Relaxed structures: I-42d AgInS2(110) on I-42d CuInSe2(110)

1 cell of AgInS2(110) on 1 of CuInSe2(110), with [1-11] along [1-11]; the film is strained by +3.4% and −1.6% in the plane and −1.4% along its normal. The learned potential PET-MAD placed the film on the substrate, for up to three pairs of terminations. DFT then relaxed up to 6 Å on each side of the interface, with the rest of the substrate held and the rest of the film rigid, and the same atoms of each slab alone.

The interface (11 Ag, 11 Cu, 22 In, 22 S and 22 Se atoms), relaxed in r2SCAN+rVV10:
88
Lattice="7.1032 0 0 -2.3901 6.689 0 0 0 57.6" pbc="T T F"
Se 2.552 0.927 6.984
Se 4.715 4.078 7.151
Cu 2.667 3.074 7.872
In -1.908 6.515 7.856
Cu 3.309 0.126 9.093
Se 1.193 4.343 9.197
In 5.916 3.265 9.298
Se 5.732 0.689 9.428
Se 2.285 0.762 11.197
In 2.359 3.377 11.32
Cu 4.705 6.684 11.304
Se 4.801 4.273 11.455
Se 5.988 0.937 13.245
In 3.552 0 13.369
Cu -1.195 3.345 13.369
Se 1.099 4.08 13.492
Se 4.65 4.08 15.291
In 0 0 15.414
Cu 2.357 3.345 15.414
Se 2.436 0.937 15.538
Se 1.241 4.282 17.336
Cu 3.552 0 17.46
In -1.195 3.345 17.46
Se 5.845 0.735 17.584
Se 2.294 0.735 19.382
Cu 0 0 19.506
In 2.357 3.345 19.506
Se 4.793 4.282 19.629
Se 5.988 0.937 21.428
In 3.552 0 21.551
Cu -1.195 3.345 21.551
Se 1.099 4.08 21.675
Se 4.638 4.091 23.448
In 7.094 0.009 23.608
Cu 2.355 3.343 23.591
Se 2.431 0.941 23.719
Se 1.226 4.296 25.492
Cu 3.544 0.016 25.644
In 5.898 3.354 25.604
Se 5.84 0.753 25.784
Se 2.28 0.752 27.571
In 2.36 3.363 27.643
Se 4.76 4.327 27.721
Cu 7.063 0.063 27.755
S 5.979 0.697 29.649
S 1.206 4.158 29.688
In 1.2 6.631 29.674
Ag 5.953 3.2 29.802
S 2.406 0.765 31.695
In -2.327 6.651 31.716
Ag 2.388 3.304 31.753
S 4.773 4.174 31.818
S 5.994 0.833 33.724
In -1.153 3.308 33.808
S 1.183 4.122 33.84
Ag 1.21 6.668 33.801
In 2.388 3.315 35.841
S 4.73 4.119 35.802
Ag -2.36 6.661 35.847
S 2.421 0.838 35.882
S 5.924 0.775 37.932
Ag -1.161 3.317 37.89
S 1.228 4.182 37.85
In 1.191 6.66 37.891
S 2.374 0.774 39.897
Ag 2.387 3.317 39.943
In -2.358 6.66 39.937
S 4.778 4.183 39.977
S 5.974 0.838 41.946
In -1.165 3.315 41.986
S 1.177 4.12 42.028
Ag 1.196 6.662 41.986
In 2.388 3.315 44.033
S 4.73 4.119 43.993
Ag -2.36 6.661 44.038
S 2.421 0.838 44.073
S 5.935 0.756 46.12
Ag -1.151 3.299 46.091
S 1.232 4.195 46.061
In 1.196 6.684 46.08
S 2.304 0.876 48.013
S 4.631 4.086 48.145
In 4.751 6.553 48.118
Ag 2.068 3.469 48.4
In -0.74 3.122 49.59
Ag 1.422 6.311 49.556
S 6.013 0.767 50.105
S 1.123 4.135 50.623

The strained slab of I-42d AgInS2(110) alone (11 Ag, 11 In and 22 S atoms), relaxed in r2SCAN+rVV10:
44
Lattice="7.1032 0 0 -2.3901 6.689 0 0 0 34.56" pbc="T T F"
S 1.193 4.231 6.591
S 5.989 0.785 7.109
Ag -0.77 3.244 7.646
In 1.495 6.344 7.606
Ag 2.121 3.56 8.809
In 0.11 0.012 9.1
S 2.402 0.947 9.07
S 4.651 4.223 9.198
S 5.98 0.851 11.103
In 5.905 3.32 11.142
S 1.159 4.116 11.15
Ag 1.193 6.665 11.137
S 4.716 4.138 13.145
S 2.407 0.857 13.225
In 2.373 3.334 13.185
Ag -2.375 6.681 13.191
Ag -1.175 3.337 15.234
S 1.213 4.202 15.194
In 1.177 6.679 15.234
S 5.909 0.795 15.276
S 2.359 0.793 17.241
Ag 2.372 3.336 17.286
S 4.763 4.202 17.321
In -2.373 6.679 17.281
S 5.96 0.857 19.29
In -1.18 3.334 19.33
Ag 1.181 6.681 19.33
S 1.163 4.139 19.372
S 4.716 4.138 21.337
S 2.407 0.857 21.417
In 2.373 3.334 21.377
Ag -2.375 6.681 21.382
In 3.571 0.014 23.424
Ag -1.165 3.318 23.435
S 1.217 4.214 23.405
S 5.921 0.775 23.463
S 2.289 0.895 25.357
S 4.617 4.105 25.489
In 4.737 6.572 25.462
Ag 2.053 3.488 25.744
In -0.754 3.141 26.933
Ag 1.407 6.33 26.9
S 5.998 0.786 27.448
S 1.109 4.154 27.967
